Relaxed surfaces of K2Pd3Se4 (Fddd)

Miller indices refer to the conventional cell with roughly a = 6.4 Å, b = 11.0 Å, c = 26.5 Å. A slab's termination, or an adsorbate's site, needn't be the most stable one. Unless it was free, the lattice is the bulk crystal's, which may come from another functional.

A (001) slab (4 K, 6 Pd and 8 Se atoms), relaxed in r2SCAN+rVV10:
18
Lattice="6.3199 0 0 3.16 5.4439 0 0 0 25.8842" pbc="T T F"
K 3.95 4.083 7.773
Se 3.93 0.447 8.008
Se 7.13 2.275 8.008
Pd 2.37 1.361 9.683
Pd 5.53 1.361 9.658
Pd 7.11 4.083 9.683
Se 3.973 0.471 11.338
Se 7.087 2.251 11.338
K 3.95 4.083 11.619
K 5.53 1.361 14.265
Se 2.393 3.193 14.546
Se 5.507 4.973 14.546
Pd 2.37 1.361 16.201
Pd 3.95 4.083 16.226
Pd 7.11 4.083 16.201
Se 2.35 3.169 17.876
Se 5.55 4.997 17.876
K 5.53 1.361 18.111
